Relaxed structures from a DFT study of the fcc Cu(111) / bcc W(110) junction

They can include metastable forms and reference structures, such as a clean host or a free molecule. Learned potentials proposed many of the starting structures, and made any amorphous part.

The stack (Cu45W35), relaxed in r2SCAN under constraints:
80
Lattice="4.4304 0 0 -2.2152 11.2346 0 0 0 33" pbc="T T F"
Cu 2.812 0 6.5
Cu 0.596 1.248 6.5
Cu 2.812 2.497 6.5
Cu 0.596 3.745 6.5
Cu 2.812 4.993 6.5
Cu 0.596 6.241 6.5
Cu 2.812 7.49 6.5
Cu 0.596 8.738 6.5
Cu -1.619 9.986 6.5
Cu 1.363 0 8.565
Cu 3.578 1.248 8.565
Cu 1.363 2.497 8.565
Cu 3.578 3.745 8.565
Cu 1.363 4.993 8.565
Cu -0.852 6.241 8.565
Cu 1.363 7.49 8.565
Cu -0.852 8.738 8.565
Cu 1.363 9.986 8.565
Cu 4.354 0.004 10.614
Cu 2.131 1.252 10.618
Cu -0.098 2.503 10.629
Cu 2.106 3.754 10.636
Cu -0.111 5.003 10.635
Cu 2.114 6.253 10.629
Cu -0.088 7.504 10.617
Cu 2.136 8.753 10.612
Cu -0.077 9.996 10.614
Cu 0.689 1.239 12.676
Cu 2.846 2.496 12.693
Cu 0.59 3.755 12.709
Cu 2.804 5.008 12.709
Cu 0.626 6.267 12.692
Cu 2.9 7.526 12.671
Cu 0.728 8.768 12.675
Cu -1.471 9.999 12.691
Cu 0.731 11.231 12.68
Cu 3.675 1.278 14.729
Cu 1.451 7.502 14.727
Cu 1.607 0.034 14.776
Cu 1.282 2.516 14.754
Cu 3.368 3.762 14.818
Cu 1.147 5.021 14.821
Cu -0.945 6.267 14.757
Cu -0.611 8.743 14.773
Cu 1.666 10.005 14.812
W 0.272 0.369 17.008
W 2.515 1.971 17.006
W 0.322 3.576 17.024
W 2.538 5.185 17.024
W 0.301 6.791 17.005
W 2.488 8.394 17.006
W 0.26 9.999 17.017
W 2.5 0.369 19.233
W 0.295 1.973 19.233
W 2.519 3.578 19.237
W 0.304 5.185 19.237
W 2.511 6.79 19.232
W 0.285 8.394 19.232
W -1.935 9.999 19.234
W 0.29 0.369 21.471
W 2.508 1.974 21.472
W 0.296 3.579 21.473
W 2.511 5.184 21.472
W 0.293 6.79 21.471
W 2.505 8.394 21.471
W 0.289 9.999 21.471
W 2.507 0.37 23.715
W 0.292 1.975 23.715
W 2.507 3.58 23.715
W 0.292 5.185 23.715
W 2.507 6.789 23.715
W 0.292 8.394 23.715
W -1.923 9.999 23.715
W 0.292 0.37 25.956
W 2.507 1.975 25.956
W 0.292 3.58 25.956
W 2.507 5.185 25.956
W 0.292 6.789 25.956
W 2.507 8.394 25.956
W 0.292 9.999 25.956

The stack (Cu45W35), relaxed in r2SCAN under constraints:
80
Lattice="4.4304 0 0 -2.2152 11.2346 0 0 0 33" pbc="T T F"
Cu 2.812 0 6.5
Cu 0.596 1.248 6.5
Cu 2.812 2.497 6.5
Cu 0.596 3.745 6.5
Cu 2.812 4.993 6.5
Cu 0.596 6.241 6.5
Cu 2.812 7.49 6.5
Cu 0.596 8.738 6.5
Cu -1.619 9.986 6.5
Cu 1.363 0 8.565
Cu 3.578 1.248 8.565
Cu 1.363 2.497 8.565
Cu 3.578 3.745 8.565
Cu 1.363 4.993 8.565
Cu -0.852 6.241 8.565
Cu 1.363 7.49 8.565
Cu -0.852 8.738 8.565
Cu 1.363 9.986 8.565
Cu 4.355 0.002 10.622
Cu 2.124 1.25 10.62
Cu -0.11 2.504 10.618
Cu 2.097 3.754 10.616
Cu -0.111 5.004 10.617
Cu 2.121 6.257 10.619
Cu -0.077 7.506 10.622
Cu 2.148 8.75 10.625
Cu -0.066 9.992 10.625
Cu 2.936 0.025 12.69
Cu 0.663 1.285 12.678
Cu 2.832 2.527 12.685
Cu 0.598 3.756 12.699
Cu 2.827 4.984 12.685
Cu 0.655 6.223 12.674
Cu 2.928 7.48 12.687
Cu 0.753 8.742 12.7
Cu -1.46 9.999 12.701
Cu 2.12 1.237 14.732
Cu 2.089 6.253 14.737
Cu 0.082 0 14.76
Cu -0.25 2.48 14.778
Cu 1.894 3.743 14.821
Cu -0.271 5.009 14.789
Cu 0.055 7.489 14.752
Cu 2.405 8.732 14.813
Cu 0.201 9.988 14.82
W 3.264 0.506 17.007
W 1.076 2.108 17.009
W 3.306 3.712 17.021
W 1.08 5.317 17.012
W -1.162 6.92 17.006
W 1.029 8.525 17.021
W -1.188 10.135 17.024
W 1.055 0.503 19.235
W 3.28 2.107 19.235
W 1.071 3.712 19.237
W 3.281 5.318 19.235
W 1.056 6.922 19.234
W -1.168 8.527 19.237
W 1.047 10.133 19.238
W 3.273 0.503 21.474
W 1.06 2.107 21.474
W 3.277 3.712 21.474
W 1.061 5.318 21.474
W -1.157 6.922 21.474
W 1.055 8.527 21.474
W -1.16 10.133 21.474
W 1.059 0.503 23.717
W 3.274 2.108 23.717
W 1.059 3.713 23.717
W 3.274 5.318 23.717
W 1.059 6.923 23.717
W -1.156 8.528 23.717
W 1.059 10.133 23.717
W 3.274 0.503 25.959
W 1.059 2.108 25.959
W 3.274 3.713 25.959
W 1.059 5.318 25.959
W -1.156 6.923 25.959
W 1.059 8.528 25.959
W -1.156 10.133 25.959

The stack (Cu43W35), relaxed in r2SCAN under constraints:
78
Lattice="4.4304 0 0 -2.2152 11.2346 0 0 0 33" pbc="T T F"
Cu 2.812 0 6.5
Cu 0.596 1.248 6.5
Cu 2.812 2.497 6.5
Cu 0.596 3.745 6.5
Cu 2.812 4.993 6.5
Cu 0.596 6.241 6.5
Cu 2.812 7.49 6.5
Cu 0.596 8.738 6.5
Cu -1.619 9.986 6.5
Cu 1.363 0 8.565
Cu 3.578 1.248 8.565
Cu 1.363 2.497 8.565
Cu 3.578 3.745 8.565
Cu 1.363 4.993 8.565
Cu -0.852 6.241 8.565
Cu 1.363 7.49 8.565
Cu -0.852 8.738 8.565
Cu 1.363 9.986 8.565
Cu 4.343 0.021 10.608
Cu 2.151 1.27 10.614
Cu -0.055 2.508 10.634
Cu 2.158 3.741 10.626
Cu -0.072 4.986 10.609
Cu 2.112 6.242 10.613
Cu -0.136 7.5 10.626
Cu 2.071 8.746 10.631
Cu -0.122 9.997 10.62
Cu 2.88 0.005 12.639
Cu 0.767 1.249 12.682
Cu 3.034 2.504 12.739
Cu 0.8 3.775 12.716
Cu 2.935 5.018 12.653
Cu 0.606 6.264 12.652
Cu 2.729 7.499 12.72
Cu 0.49 8.756 12.745
Cu -1.661 9.999 12.68
Cu 3.891 0.851 14.713
Cu 1.604 2.437 14.724
Cu -0.587 4.003 14.72
Cu 1.751 5.621 14.713
Cu -0.333 7.251 14.725
Cu 1.908 8.836 14.729
Cu -0.388 10.439 14.715
W 1.751 0.818 16.755
W -0.465 2.423 16.766
W 1.75 4.03 16.762
W -0.463 5.632 16.754
W 1.755 7.234 16.757
W -0.461 8.846 16.76
W 1.754 10.454 16.753
W 3.966 0.818 18.974
W 1.749 2.423 18.977
W -0.465 4.029 18.977
W 1.753 5.634 18.974
W -0.46 7.238 18.974
W 1.756 8.844 18.974
W -0.461 10.449 18.973
W 1.752 0.818 21.215
W -0.463 2.423 21.217
W 1.752 4.029 21.216
W -0.463 5.634 21.215
W 1.753 7.239 21.215
W -0.462 8.843 21.215
W 1.753 10.448 21.215
W 3.967 0.818 23.46
W 1.752 2.423 23.46
W -0.463 4.028 23.46
W 1.752 5.633 23.46
W -0.463 7.238 23.46
W 1.752 8.843 23.46
W -0.463 10.448 23.46
W 1.752 0.818 25.701
W -0.463 2.423 25.701
W 1.752 4.028 25.701
W -0.463 5.633 25.701
W 1.752 7.238 25.701
W -0.463 8.843 25.701
W 1.752 10.448 25.701

The stack (Cu44W35), relaxed in r2SCAN under constraints:
79
Lattice="4.4304 0 0 -2.2152 11.2346 0 0 0 33" pbc="T T F"
Cu 2.812 0 6.5
Cu 0.596 1.248 6.5
Cu 2.812 2.497 6.5
Cu 0.596 3.745 6.5
Cu 2.812 4.993 6.5
Cu 0.596 6.241 6.5
Cu 2.812 7.49 6.5
Cu 0.596 8.738 6.5
Cu -1.619 9.986 6.5
Cu 1.363 0 8.565
Cu 3.578 1.248 8.565
Cu 1.363 2.497 8.565
Cu 3.578 3.745 8.565
Cu 1.363 4.993 8.565
Cu -0.852 6.241 8.565
Cu 1.363 7.49 8.565
Cu -0.852 8.738 8.565
Cu 1.363 9.986 8.565
Cu 4.338 0.006 10.622
Cu 2.127 1.253 10.621
Cu -0.099 2.502 10.626
Cu 2.118 3.742 10.628
Cu -0.085 4.99 10.617
Cu 2.137 6.247 10.611
Cu -0.079 7.506 10.612
Cu 2.129 8.76 10.62
Cu -0.095 10.003 10.626
Cu 0.67 6.239 12.644
Cu 2.883 7.536 12.646
Cu 2.918 0.043 12.708
Cu 0.686 1.262 12.668
Cu 2.887 2.477 12.729
Cu 0.674 3.708 12.734
Cu 2.892 4.964 12.673
Cu 0.677 8.802 12.679
Cu -1.519 10.055 12.728
Cu 2.853 6.266 14.708
Cu 0.938 7.506 14.706
Cu 1.578 0.353 14.799
Cu -0.085 2.21 14.809
Cu 2.349 3.684 14.812
Cu 0.35 4.997 14.773
Cu -1.017 8.781 14.765
Cu 1.384 10.109 14.8
W 4.072 0.491 16.868
W 1.872 2.079 16.867
W -0.351 3.698 16.926
W 1.867 5.311 16.935
W -0.348 6.909 16.93
W 1.866 8.505 16.932
W -0.349 10.112 16.922
W 1.862 0.491 19.11
W -0.348 2.086 19.111
W 1.869 3.69 19.129
W -0.347 5.3 19.146
W 1.866 6.907 19.147
W -0.353 8.513 19.145
W 1.861 10.122 19.129
W 4.08 0.489 21.364
W 1.865 2.09 21.364
W -0.35 3.693 21.37
W 1.865 5.299 21.375
W -0.35 6.907 21.376
W 1.864 8.515 21.375
W -0.351 10.12 21.37
W 1.864 0.487 23.615
W -0.351 2.092 23.615
W 1.864 3.697 23.615
W -0.351 5.302 23.615
W 1.864 6.907 23.615
W -0.351 8.512 23.615
W 1.864 10.117 23.615
W 4.079 0.487 25.856
W 1.864 2.092 25.856
W -0.351 3.697 25.856
W 1.864 5.302 25.856
W -0.351 6.907 25.856
W 1.864 8.512 25.856
W -0.351 10.117 25.856

One of the parted halves (Cu45), relaxed in r2SCAN with the first 18 atoms held:
45
Lattice="4.4304 0 0 -2.2152 11.2346 0 0 0 33" pbc="T T F"
Cu 2.812 0 6.5
Cu 0.596 1.248 6.5
Cu 2.812 2.497 6.5
Cu 0.596 3.745 6.5
Cu 2.812 4.993 6.5
Cu 0.596 6.241 6.5
Cu 2.812 7.49 6.5
Cu 0.596 8.738 6.5
Cu -1.619 9.986 6.5
Cu 1.363 0 8.565
Cu 3.578 1.248 8.565
Cu 1.363 2.497 8.565
Cu 3.578 3.745 8.565
Cu 1.363 4.993 8.565
Cu -0.852 6.241 8.565
Cu 1.363 7.49 8.565
Cu -0.852 8.738 8.565
Cu 1.363 9.986 8.565
Cu 2.126 1.244 10.622
Cu -0.089 2.492 10.622
Cu 2.126 3.741 10.622
Cu -0.089 4.989 10.622
Cu 2.126 6.238 10.622
Cu -0.089 7.486 10.622
Cu 2.126 8.734 10.622
Cu -0.089 9.982 10.622
Cu 2.126 11.231 10.622
Cu 0.673 1.241 12.681
Cu 2.889 2.489 12.681
Cu 0.673 3.737 12.681
Cu 2.889 4.985 12.681
Cu 0.673 6.233 12.681
Cu 2.889 7.482 12.681
Cu 0.673 8.73 12.681
Cu -1.542 9.978 12.681
Cu 0.674 11.227 12.681
Cu 3.656 1.232 14.722
Cu 1.441 2.481 14.723
Cu 3.656 3.729 14.723
Cu 1.44 4.977 14.723
Cu -0.775 6.225 14.723
Cu 1.44 7.474 14.722
Cu -0.775 8.722 14.722
Cu 1.44 9.97 14.723
Cu -0.774 11.219 14.723

One of the parted halves (W35), relaxed in r2SCAN with the first 14 atoms held:
35
Lattice="4.4304 0 0 -2.2152 11.2346 0 0 0 33" pbc="T T F"
W 2.507 0.37 23.715
W 0.292 1.975 23.715
W 2.507 3.58 23.715
W 0.292 5.185 23.715
W 2.507 6.789 23.715
W 0.292 8.394 23.715
W -1.923 9.999 23.715
W 0.292 0.37 25.956
W 2.507 1.975 25.956
W 0.292 3.58 25.956
W 2.507 5.185 25.956
W 0.292 6.789 25.956
W 2.507 8.394 25.956
W 0.292 9.999 25.956
W 0.293 0.371 17.065
W 2.509 1.975 17.065
W 0.293 3.58 17.065
W 2.509 5.186 17.065
W 0.293 6.791 17.065
W 2.508 8.396 17.065
W 0.293 10.001 17.065
W 2.508 0.37 19.226
W 0.293 1.975 19.226
W 2.508 3.58 19.226
W 0.293 5.185 19.226
W 2.508 6.79 19.226
W 0.293 8.395 19.226
W -1.922 10 19.226
W 0.293 0.37 21.472
W 2.508 1.975 21.472
W 0.293 3.58 21.472
W 2.508 5.185 21.472
W 0.293 6.79 21.472
W 2.508 8.395 21.472
W 0.292 10 21.472
